Relaxed structures: P-3m1 TiS2(0001) on P63mc MgTe(10-10)

7 cells of TiS2(0001) on 2 of MgTe(10-10), with [1-540] along [1-21-3]; the film is strained by +0.9% and −4.9% in the plane and +2.1% along its normal. The learned potential PET-MAD placed the film on the substrate, for up to three pairs of terminations. DFT then relaxed up to 6 Å on each side of the interface, with the rest of the substrate held and the rest of the film rigid, and the same atoms of each slab alone.

The strained slab of P-3m1 TiS2(0001) alone (56 S and 28 Ti atoms), relaxed in r2SCAN+rVV10:
84
Lattice="4.5544 7.4361 0 -4.5544 7.4361 0 0 0 33.6" pbc="T T F"
S -0.798 3.147 6.625
S 2.455 4.209 6.625
S -0.147 6.334 6.625
S 3.106 7.396 6.625
S -2.75 8.458 6.625
S 0.503 9.521 6.625
S 1.154 12.708 6.625
Ti 1.14 2.804 8.064
Ti -1.463 4.929 8.064
Ti 1.79 5.991 8.064
Ti -4.065 7.054 8.064
Ti -0.812 8.116 8.064
Ti 2.441 9.178 8.064
Ti -0.161 11.303 8.064
S -0.177 1.401 9.496
S 0.474 4.587 9.496
S -2.128 6.712 9.496
S 1.125 7.774 9.496
S -1.478 9.899 9.496
S 1.775 10.961 9.496
S -0.827 13.086 9.496
S -0.867 3.2 12.446
S 2.386 4.263 12.446
S -0.216 6.387 12.446
S 3.037 7.45 12.446
S -2.819 8.512 12.446
S 0.434 9.574 12.446
S 1.085 12.761 12.446
Ti 1.071 2.857 13.882
Ti -1.531 4.982 13.882
Ti 1.722 6.044 13.882
Ti -4.134 7.107 13.882
Ti -0.881 8.169 13.882
Ti 2.372 9.231 13.882
Ti -0.23 11.356 13.882
S -0.245 1.452 15.317
S 0.406 4.638 15.317
S -2.196 6.763 15.317
S 1.057 7.825 15.317
S -1.546 9.95 15.317
S 1.707 11.012 15.317
S -0.895 13.137 15.317
S -0.867 3.2 18.289
S 2.386 4.263 18.289
S -0.216 6.387 18.289
S 3.037 7.45 18.289
S -2.819 8.512 18.289
S 0.434 9.574 18.289
S 1.085 12.761 18.289
Ti 1.071 2.857 19.725
Ti -1.531 4.982 19.725
Ti 1.722 6.044 19.725
Ti -4.134 7.107 19.725
Ti -0.881 8.169 19.725
Ti 2.372 9.231 19.725
Ti -0.23 11.356 19.725
S -0.245 1.452 21.16
S 0.406 4.638 21.16
S -2.196 6.763 21.16
S 1.057 7.825 21.16
S -1.546 9.95 21.16
S 1.707 11.012 21.16
S -0.895 13.137 21.16
S -0.936 3.248 24.106
S 2.317 4.31 24.106
S -0.285 6.435 24.106
S 2.968 7.497 24.106
S -2.888 8.559 24.106
S 0.365 9.622 24.106
S 1.016 12.809 24.106
Ti 0.999 2.9 25.536
Ti -1.603 5.025 25.536
Ti 1.65 6.087 25.536
Ti -4.206 7.149 25.536
Ti -0.953 8.211 25.536
Ti 2.3 9.274 25.536
Ti -0.302 11.398 25.536
S -0.317 1.501 26.975
S 0.334 4.688 26.975
S -2.269 6.813 26.975
S 0.984 7.875 26.975
S -1.618 10 26.975
S 1.635 11.062 26.975
S -0.968 13.187 26.975
